Relaxed structures: I4/mmm Ca4Bi2O(001) on Fm-3m Ar(100)

5 cells of Ca4Bi2O(001) on 8 of Ar(100), with [120] along [001]; the film is strained by −1.9% and −1.9% in the plane and +1.2% along its normal. The learned potential PET-MAD placed the film on the substrate, for up to three pairs of terminations. DFT then relaxed up to 6 Å on each side of the interface, with the rest of the substrate held and the rest of the film rigid, and the same atoms of each slab alone.

The interface (56 Ar, 30 Bi, 60 Ca and 15 O atoms), relaxed in r2SCAN+rVV10:
161
Lattice="7.3206 7.3206 0 -7.3206 7.3206 0 0 0 56" pbc="T T F"
Ar -0.056 3.652 7.02
Ar 3.604 3.652 7.02
Ar -3.716 7.312 7.02
Ar -0.056 7.312 7.02
Ar 3.604 7.312 7.02
Ar 7.265 7.312 7.02
Ar -0.056 10.973 7.02
Ar 3.604 10.973 7.02
Ar 1.801 1.823 9.76
Ar -1.859 5.484 9.76
Ar 1.801 5.484 9.76
Ar 5.461 5.484 9.76
Ar -1.859 9.144 9.76
Ar 1.801 9.144 9.76
Ar 5.461 9.144 9.76
Ar 1.801 12.804 9.76
Ar 0 0 12.488
Ar -3.66 3.66 12.488
Ar 0 3.66 12.488
Ar 3.66 3.66 12.488
Ar -3.66 7.321 12.488
Ar 0 7.321 12.488
Ar 3.66 7.321 12.488
Ar 0 10.981 12.488
Ar -1.83 1.83 15.076
Ar 1.83 1.83 15.076
Ar -5.491 5.491 15.076
Ar -1.83 5.491 15.076
Ar 1.83 5.49 15.076
Ar 5.49 5.49 15.076
Ar -1.83 9.151 15.076
Ar 1.83 9.151 15.076
Ar 0 0 17.664
Ar -3.66 3.66 17.664
Ar 0 3.66 17.664
Ar 3.66 3.66 17.664
Ar -3.66 7.321 17.664
Ar 0 7.321 17.664
Ar 3.66 7.321 17.664
Ar 0 10.981 17.664
Ar -1.751 9.428 20.306
Ar 1.773 12.811 20.279
Ar -1.644 5.44 20.378
Ar 5.449 8.843 20.402
Ar 2.468 5.359 20.492
Ar 1.825 9.065 20.741
Ar -5.39 9.048 20.831
Ar -1.472 12.755 21.992
Ar -0.384 3.197 23.145
Ar -3.867 4.15 23.059
Ar -2.771 7.626 23.116
Ar 0.668 6.603 23.185
Ar 3.073 3.889 24.019
Ar -6.134 6.951 24.015
Ar 4.303 8.126 24.024
Ar 0.019 9.991 24.011
Ca 2.93 3.915 27.143
Ca -1.46 5.381 27.148
Ca -5.853 6.846 27.141
Ca 4.395 8.309 27.143
Ca 0.005 9.771 27.142
Bi 0.003 2.453 27.342
Bi 1.468 6.843 27.343
Bi -2.924 8.309 27.34
Bi 2.932 11.237 27.337
Bi -1.462 12.701 27.34
Ca -2.193 3.183 29.724
O 2.932 3.915 29.659
Ca 0.736 4.648 29.725
O -1.461 5.38 29.653
Ca -3.657 6.113 29.723
Ca 3.664 6.112 29.724
O -5.853 6.844 29.657
Ca -0.728 7.577 29.724
Ca 6.592 7.576 29.723
O 4.396 8.309 29.658
Ca -5.121 9.04 29.724
Ca 2.2 9.04 29.724
O 0.004 9.773 29.656
Ca -2.192 10.505 29.723
Ca 0.736 11.969 29.722
Bi 0.004 2.453 32.097
Bi 1.468 6.845 32.097
Bi -2.924 8.309 32.097
Bi 2.933 11.237 32.097
Bi -1.46 12.701 32.097
Ca 2.932 3.915 32.495
Ca -1.461 5.379 32.495
Ca -5.853 6.843 32.495
Ca 4.396 8.307 32.495
Ca 0.003 9.772 32.495
Ca 0.002 2.451 35.336
Ca 1.466 6.843 35.336
Ca -2.926 8.307 35.336
Ca 2.93 11.236 35.336
Ca -1.462 12.7 35.336
Bi 2.931 3.916 35.736
Bi -1.462 5.38 35.736
Bi -5.854 6.844 35.736
Bi 4.395 8.308 35.736
Bi 0.003 9.772 35.736
O 0.002 2.452 38.081
Ca -2.194 3.183 38.083
Ca 0.736 4.646 38.08
Ca -3.657 6.11 38.08
Ca 3.663 6.112 38.083
O 1.466 6.844 38.081
Ca -0.73 7.576 38.083
Ca 6.592 7.575 38.08
O -2.926 8.309 38.081
Ca -5.122 9.04 38.083
Ca 2.2 9.039 38.08
Ca -2.193 10.503 38.08
O 2.93 11.237 38.081
Ca 0.734 11.968 38.083
O -1.462 12.701 38.081
Bi 2.933 3.917 40.429
Bi -1.46 5.381 40.429
Bi -5.852 6.845 40.429
Bi 4.397 8.309 40.429
Bi 0.004 9.773 40.429
Ca 0.003 2.451 40.827
Ca 1.467 6.843 40.827
Ca -2.925 8.307 40.827
Ca 2.932 11.236 40.827
Ca -1.461 12.7 40.827
Ca 2.93 3.915 43.668
Ca -1.462 5.379 43.668
Ca -5.854 6.843 43.668
Ca 4.395 8.307 43.668
Ca 0.002 9.771 43.668
Bi 0.003 2.451 44.068
Bi 1.467 6.844 44.068
Bi -2.926 8.308 44.068
Bi 2.931 11.236 44.068
Bi -1.462 12.7 44.068
Ca -2.197 3.181 46.413
Ca 0.733 4.648 46.414
Ca -3.66 6.112 46.414
Ca 3.659 6.109 46.413
Ca -0.733 7.573 46.413
Ca 6.589 7.577 46.414
Ca -5.125 9.038 46.413
Ca 2.197 9.041 46.414
Ca -2.195 10.505 46.414
Ca 0.731 11.966 46.413
O 2.929 3.915 46.485
O -1.463 5.379 46.485
O -5.856 6.843 46.485
O 4.393 8.307 46.485
O 0.001 9.772 46.485
Bi 0 2.453 48.821
Bi 1.464 6.845 48.821
Bi -2.928 8.309 48.821
Bi 2.928 11.237 48.821
Bi -1.464 12.701 48.821
Ca 2.928 3.916 48.982
Ca -1.464 5.38 48.982
Ca -5.856 6.844 48.982
Ca 4.392 8.308 48.982
Ca 0 9.772 48.982

The strained slab of I4/mmm Ca4Bi2O(001) alone (30 Bi, 60 Ca and 15 O atoms), relaxed in r2SCAN+rVV10:
105
Lattice="7.3206 7.3206 0 -7.3206 7.3206 0 0 0 35.84" pbc="T T F"
Ca 2.936 3.915 6.995
Ca -1.457 5.38 6.993
Ca -5.849 6.844 6.994
Ca 4.4 8.308 6.995
Ca 0.008 9.772 6.994
Bi 0.008 2.451 7.197
Bi 1.472 6.844 7.197
Bi -2.92 8.308 7.197
Bi 2.936 11.236 7.197
Bi -1.456 12.7 7.197
O 2.936 3.916 9.502
O -1.456 5.38 9.504
O -5.848 6.844 9.504
O 4.4 8.308 9.502
O 0.008 9.772 9.503
Ca -2.188 3.183 9.572
Ca 0.74 4.648 9.571
Ca -3.652 6.112 9.572
Ca 3.668 6.112 9.572
Ca -0.724 7.575 9.572
Ca 6.597 7.576 9.572
Ca -5.116 9.04 9.573
Ca 2.204 9.04 9.572
Ca -2.188 10.504 9.571
Ca 0.74 11.968 9.573
Bi 0.009 2.452 11.943
Bi 1.473 6.844 11.943
Bi -2.919 8.309 11.943
Bi 2.937 11.237 11.943
Bi -1.455 12.701 11.943
Ca 2.936 3.914 12.341
Ca -1.456 5.379 12.341
Ca -5.848 6.843 12.341
Ca 4.4 8.307 12.341
Ca 0.008 9.771 12.341
Ca 0.007 2.45 15.182
Ca 1.471 6.843 15.182
Ca -2.921 8.307 15.182
Ca 2.935 11.235 15.182
Ca -1.457 12.699 15.182
Bi 2.936 3.915 15.582
Bi -1.457 5.379 15.582
Bi -5.849 6.843 15.582
Bi 4.4 8.307 15.582
Bi 0.007 9.771 15.582
O 0.007 2.451 17.927
Ca -2.189 3.183 17.928
Ca 0.741 4.646 17.926
Ca -3.652 6.11 17.926
Ca 3.667 6.111 17.928
O 1.471 6.844 17.927
Ca -0.725 7.575 17.928
Ca 6.597 7.574 17.926
O -2.921 8.308 17.927
Ca -5.117 9.039 17.928
Ca 2.205 9.038 17.926
Ca -2.188 10.502 17.926
O 2.935 11.236 17.927
Ca 0.739 11.968 17.928
O -1.457 12.7 17.927
Bi 2.937 3.916 20.275
Bi -1.455 5.38 20.275
Bi -5.847 6.844 20.275
Bi 4.401 8.309 20.275
Bi 0.009 9.773 20.275
Ca 0.008 2.45 20.673
Ca 1.472 6.843 20.673
Ca -2.92 8.307 20.673
Ca 2.936 11.235 20.673
Ca -1.456 12.699 20.673
Ca 2.935 3.914 23.514
Ca -1.457 5.378 23.514
Ca -5.85 6.843 23.514
Ca 4.399 8.307 23.514
Ca 0.007 9.771 23.514
Bi 0.007 2.451 23.913
Bi 1.472 6.843 23.913
Bi -2.921 8.307 23.913
Bi 2.936 11.236 23.913
Bi -1.457 12.7 23.913
Ca -2.192 3.18 26.258
O 2.934 3.914 26.331
Ca 0.738 4.648 26.26
O -1.459 5.379 26.331
Ca -3.655 6.112 26.26
Ca 3.664 6.109 26.258
O -5.851 6.843 26.331
Ca -0.728 7.573 26.258
Ca 6.594 7.576 26.26
O 4.398 8.307 26.331
Ca -5.121 9.037 26.258
Ca 2.202 9.04 26.26
O 0.005 9.771 26.331
Ca -2.191 10.504 26.26
Ca 0.736 11.965 26.258
Bi 0.005 2.452 28.666
Bi 1.469 6.844 28.666
Bi -2.924 8.309 28.666
Bi 2.933 11.237 28.666
Bi -1.46 12.701 28.666
Ca 2.933 3.915 28.828
Ca -1.459 5.379 28.828
Ca -5.852 6.843 28.828
Ca 4.397 8.307 28.828
Ca 0.005 9.772 28.828
